Relaxed surfaces of ZnHf6Sc8N15 (C2/m)

Miller indices refer to the conventional cell with roughly a = 5.5 Å, b = 9.5 Å, c = 13.1 Å, beta = 98.0°. A slab's termination, or an adsorbate's site, needn't be the most stable one. Unless it was free, the lattice is the bulk crystal's, which may come from another functional.

A (10-2) slab (30 Hf, 75 N, 40 Sc and 5 Zn atoms), relaxed in r2SCAN:
150
Lattice="9.5426 0 0 0 15.9162 0 0 0 24.0635" pbc="T T F"
N 0 6.314 7.467
N 0 9.588 7.546
N 3.144 9.564 7.524
N 6.398 9.564 7.524
N 0 12.729 7.497
N 3.138 12.729 7.524
N 6.405 12.729 7.524
N 0 15.866 7.528
Sc 1.595 1.606 7.622
Sc 4.771 1.641 7.577
Sc 7.948 1.606 7.622
N 0 3.231 7.568
N 3.127 3.179 7.555
N 6.416 3.179 7.555
Hf 1.616 4.781 7.649
Hf 7.926 4.781 7.649
N 3.111 6.379 7.61
N 6.432 6.379 7.61
Sc 4.771 7.934 7.552
Sc 1.578 7.951 7.626
Sc 7.965 7.951 7.626
Hf 1.608 11.109 7.644
Sc 4.771 11.119 7.582
Hf 7.934 11.109 7.644
Sc 4.771 14.318 7.576
N 3.151 15.894 7.567
N 6.391 15.894 7.567
Zn 4.771 4.65 7.683
Hf 1.593 14.327 7.65
Hf 7.95 14.327 7.65
N 4.771 1.581 9.725
N 1.633 4.773 9.716
N 7.909 4.773 9.716
Zn 0 6.397 9.742
N 4.771 7.913 9.694
N 1.604 11.133 9.726
N 4.771 11.139 9.748
N 7.939 11.133 9.726
N 1.597 14.32 9.734
N 4.771 14.321 9.736
N 7.946 14.32 9.734
Sc 0 0.016 9.819
Hf 3.196 0.011 9.817
Hf 6.347 0.011 9.817
N 1.6 1.584 9.778
N 7.943 1.584 9.778
Sc 0 3.174 9.826
Sc 3.214 3.179 9.83
Sc 6.328 3.179 9.83
N 4.771 4.818 9.839
Hf 3.202 6.367 9.809
Hf 6.341 6.367 9.809
N 1.62 7.955 9.791
N 7.923 7.955 9.791
Sc 0 9.517 9.809
Sc 3.214 9.541 9.807
Sc 6.328 9.541 9.807
Sc 0 12.72 9.827
Hf 3.212 12.715 9.814
Hf 6.33 12.715 9.814
Hf 1.586 1.602 12.048
Sc 4.771 1.594 12.044
Hf 7.957 1.602 12.048
N 0 3.184 12.016
N 3.165 3.182 12.037
N 6.377 3.182 12.037
Sc 1.566 4.773 12.043
Sc 7.977 4.773 12.043
N 0 6.403 12.047
N 3.144 6.376 12.009
N 6.399 6.376 12.009
Hf 1.59 7.953 12.032
Zn 4.771 7.953 12.032
Hf 7.953 7.953 12.032
N 0 9.503 12.017
Sc 1.566 11.133 12.021
Sc 4.771 11.129 12.001
Sc 7.977 11.133 12.021
N 0 12.722 12.047
N 3.165 12.724 12.027
N 6.377 12.724 12.027
Hf 1.586 14.304 12.016
Sc 4.771 14.311 12.019
Hf 7.957 14.304 12.016
N 0 15.911 12.032
N 3.18 15.911 12.032
N 6.362 15.911 12.032
Sc 4.771 4.777 12.063
N 3.144 9.53 12.055
N 6.399 9.53 12.055
Sc 0 3.185 14.236
Hf 3.212 3.191 14.25
Hf 6.33 3.191 14.25
N 4.771 11.088 14.224
Sc 0 12.731 14.237
Sc 3.214 12.726 14.234
Sc 6.328 12.726 14.234
Sc 0 15.89 14.245
Hf 3.196 15.895 14.246
Hf 6.347 15.895 14.246
N 1.597 1.586 14.329
N 4.771 1.585 14.328
N 7.946 1.586 14.329
N 1.604 4.772 14.337
N 4.771 4.767 14.316
N 7.939 4.772 14.337
Sc 0 6.389 14.254
Sc 3.214 6.364 14.256
Sc 6.328 6.364 14.256
N 1.62 7.951 14.272
N 7.923 7.951 14.272
Zn 0 9.509 14.321
Hf 3.202 9.538 14.254
Hf 6.341 9.538 14.254
N 1.633 11.133 14.347
N 7.909 11.133 14.347
N 1.6 14.322 14.285
N 4.771 14.325 14.339
N 7.943 14.322 14.285
N 4.771 7.993 14.37
Hf 1.593 1.578 16.413
Hf 7.95 1.578 16.413
Hf 1.608 4.797 16.42
Hf 7.934 4.797 16.42
Sc 1.578 7.955 16.438
Sc 7.965 7.955 16.438
Hf 1.616 11.124 16.414
Hf 7.926 11.124 16.414
Zn 4.771 11.256 16.381
Sc 1.595 14.3 16.442
Sc 7.948 14.3 16.442
N 0 0.039 16.536
N 3.151 0.012 16.497
N 6.391 0.012 16.497
Sc 4.771 1.587 16.488
N 3.138 3.177 16.54
N 6.405 3.177 16.54
Sc 4.771 4.787 16.482
N 0 6.318 16.518
N 3.144 6.342 16.54
N 6.398 6.342 16.54
Sc 4.771 7.972 16.512
N 3.111 9.526 16.453
N 6.432 9.526 16.453
N 0 12.674 16.496
N 3.127 12.727 16.509
N 6.416 12.727 16.509
Sc 4.771 14.264 16.486
N 0 3.176 16.567
N 0 9.592 16.596

A (133) slab (30 Hf, 75 N, 40 Sc and 5 Zn atoms), relaxed in r2SCAN:
150
Lattice="9.5441 0 0 3.1829 15.9121 0 0 0 24.0681" pbc="T T F"
N 9.543 3.222 7.475
N 3.18 9.594 7.528
N 3.167 12.715 7.515
N 6.36 12.726 7.527
N 9.568 12.745 7.502
N 6.395 15.892 7.528
N 9.549 15.87 7.521
Sc 1.576 1.575 7.623
Sc 4.764 1.622 7.56
Sc 7.97 1.591 7.629
N 3.106 3.159 7.615
N 6.43 3.168 7.614
N 9.544 6.31 7.567
N 3.127 6.358 7.563
N 6.419 6.365 7.555
Sc 1.6 7.936 7.624
Sc 4.773 7.897 7.601
Sc 7.947 7.941 7.599
N 6.331 9.561 7.57
N 9.572 9.559 7.568
Hf 4.776 11.128 7.629
Sc 7.957 11.144 7.598
Sc 4.778 14.337 7.595
Hf 7.944 14.341 7.632
Hf 11.138 14.345 7.647
N 12.695 15.891 7.555
Hf 1.614 4.754 7.654
Hf 7.927 4.764 7.651
Zn 4.777 4.893 7.688
Hf 11.128 11.133 7.652
N 4.772 1.631 9.703
Zn 9.542 3.141 9.744
N 1.632 4.767 9.72
N 7.91 4.767 9.716
N 7.956 7.976 9.748
N 4.777 11.138 9.718
N 7.95 11.134 9.75
N 11.134 11.136 9.737
N 7.943 14.326 9.721
N 11.147 14.322 9.731
Sc 0.019 0.016 9.801
Sc 6.344 0.005 9.818
N 1.62 1.584 9.788
N 7.92 1.589 9.794
Hf 3.199 3.174 9.817
Hf 6.337 3.178 9.814
N 4.771 4.727 9.849
Sc 3.212 6.366 9.821
Sc 6.338 6.362 9.836
Sc 9.541 6.36 9.84
N 4.782 7.945 9.756
N 11.119 7.959 9.779
Sc 3.188 9.514 9.827
Hf 6.366 9.529 9.818
Hf 9.533 9.543 9.814
Hf 3.192 12.746 9.825
Hf 6.376 12.742 9.815
Sc 9.526 12.732 9.819
N 4.775 14.308 9.761
Sc 6.362 15.91 9.809
N 9.541 0.039 12.017
Hf 1.585 1.591 12.04
Zn 4.772 1.59 12.034
Hf 7.958 1.588 12.028
N 3.145 3.162 12.013
N 6.4 3.166 12.011
Sc 1.576 4.769 12.047
Sc 7.973 4.778 12.038
N 9.55 6.349 12.023
N 3.176 6.373 12.029
N 6.355 6.362 12.038
Hf 4.773 7.947 12.047
N 3.179 9.547 12.033
N 6.363 9.546 12.034
N 9.547 9.544 12.035
Hf 7.953 11.144 12.021
Sc 4.766 11.156 12.014
Hf 11.144 11.155 12.015
N 3.176 12.742 12.045
N 6.371 12.73 12.03
N 9.55 12.718 12.039
Sc 4.753 14.313 12.03
Sc 7.961 14.334 11.99
Sc 11.15 14.323 12.021
N 3.143 0.013 12.057
N 6.398 0.017 12.055
N 9.547 3.14 12.051
Sc 4.765 4.757 12.078
Sc 7.96 7.935 12.054
Hf 11.126 7.936 12.053
Hf 9.534 6.345 14.243
Sc 3.2 6.359 14.249
Hf 6.36 9.563 14.25
Sc 9.538 9.577 14.241
Sc 3.185 12.731 14.228
Sc 6.388 12.729 14.232
Sc 9.514 12.725 14.247
N 7.955 14.364 14.219
Hf 3.206 0.001 14.254
Hf 6.344 0.005 14.252
Zn 9.546 0.038 14.324
N 1.623 1.59 14.274
N 7.923 1.595 14.28
Sc 3.199 3.174 14.25
Sc 6.364 3.181 14.259
Sc 9.524 3.163 14.267
N 1.579 4.769 14.337
N 4.783 4.765 14.347
N 7.951 4.783 14.307
Hf 6.35 6.349 14.253
N 1.592 7.955 14.332
N 4.776 7.957 14.318
Hf 3.193 9.548 14.255
N 4.77 11.115 14.32
N 7.943 11.146 14.312
N 11.151 11.132 14.289
N 11.094 14.324 14.348
N 4.771 1.548 14.365
N 7.949 7.953 14.35
N 4.816 14.324 14.352
Sc 1.573 1.588 16.439
Sc 7.967 1.604 16.445
Hf 1.588 4.746 16.421
Hf 4.782 4.75 16.436
Hf 1.598 7.958 16.416
Hf 7.95 7.963 16.439
Sc 11.126 11.155 16.444
Zn 7.949 14.198 16.38
Hf 4.799 14.327 16.417
Hf 11.112 14.337 16.414
N 3.114 0.011 16.454
N 6.437 0.02 16.453
Sc 4.779 1.557 16.508
N 3.177 3.221 16.547
N 6.331 3.2 16.54
N 9.575 3.2 16.513
Sc 7.948 4.754 16.473
N 6.366 6.365 16.541
Sc 4.769 7.947 16.47
N 3.154 9.532 16.5
N 6.395 9.53 16.498
N 9.546 9.498 16.54
Sc 4.779 11.15 16.469
Sc 7.953 11.194 16.467
N 6.307 12.727 16.513
N 9.599 12.733 16.505
N 3.182 12.782 16.501
N 3.158 6.346 16.566
N 9.559 6.376 16.553
N 3.183 15.869 16.594
